Relaxed point defects in Li2MgGeTe4 (I-42m)

Each is one defect in a periodic cell, named by the atoms that it adds and removes. Nearby atoms may have rearranged, and its site needn't be the most stable one. Unless it was free, the lattice is the bulk crystal's, which may come from another functional.

One Te vacancy (Ge8Li16Mg8Te31), relaxed in r2SCAN:
63
Lattice="-12.5149 0 0 0 -12.5149 0 18.7723 18.7723 12.6519" pbc="T T T"
Ge -3.126 -9.394 0.005
Mg -0.008 -6.262 0.01
Ge -9.394 -3.126 0.005
Mg -6.262 -0.008 0.01
Te -4.601 -7.919 1.565
Te 1.673 -7.943 1.581
Te -7.919 -4.601 1.565
Te -1.697 -4.625 1.559
Te -4.625 -1.697 1.559
Te 1.588 -1.712 1.59
Te -1.712 1.588 1.59
Te -7.943 1.673 1.581
Li 3.134 -0.047 3.048
Li -0.047 3.134 3.048
Li 3.111 -6.238 3.14
Li -6.238 3.111 3.14
Li -3.109 -6.304 3.187
Li -0.103 -3.153 3.203
Li -6.304 -3.109 3.187
Li -3.153 -0.103 3.203
Te 1.468 -4.794 4.737
Te -4.71 -4.71 4.737
Te -1.405 -1.405 4.741
Te -4.794 1.468 4.737
Te 4.897 4.897 4.685
Te 4.708 -1.421 4.763
Te -1.421 4.708 4.763
Ge 0.266 0.266 6.083
Mg -3.02 -3.02 6.295
Ge 6.26 0.01 6.302
Ge 0.01 6.26 6.302
Ge 6.35 6.35 6.307
Mg 9.431 3.051 6.395
Mg 3.051 9.431 6.395
Mg 3.604 3.604 6.711
Te 4.765 1.419 7.93
Te 11.071 1.393 7.87
Te 1.419 4.765 7.93
Te 7.712 4.784 7.878
Te 4.784 7.712 7.878
Te 11.045 7.691 7.887
Te 7.691 11.045 7.887
Te 1.393 11.071 7.87
Li 12.536 9.386 9.438
Li 9.386 12.536 9.438
Li 6.269 3.101 9.504
Li 12.405 3.063 9.472
Li 9.371 6.238 9.475
Li 3.101 6.269 9.504
Li 6.238 9.371 9.475
Li 3.063 12.405 9.472
Te 4.557 4.557 11.047
Te 10.827 10.827 11.03
Te 14.155 14.155 11.022
Te 10.834 4.609 11.09
Te 7.894 7.894 11.067
Te 14.163 7.925 11.089
Te 4.609 10.834 11.09
Te 7.925 14.163 11.089
Ge 9.373 9.373 12.616
Mg 12.497 12.497 12.605
Ge 15.6 15.6 12.631
Mg 18.733 18.733 12.629
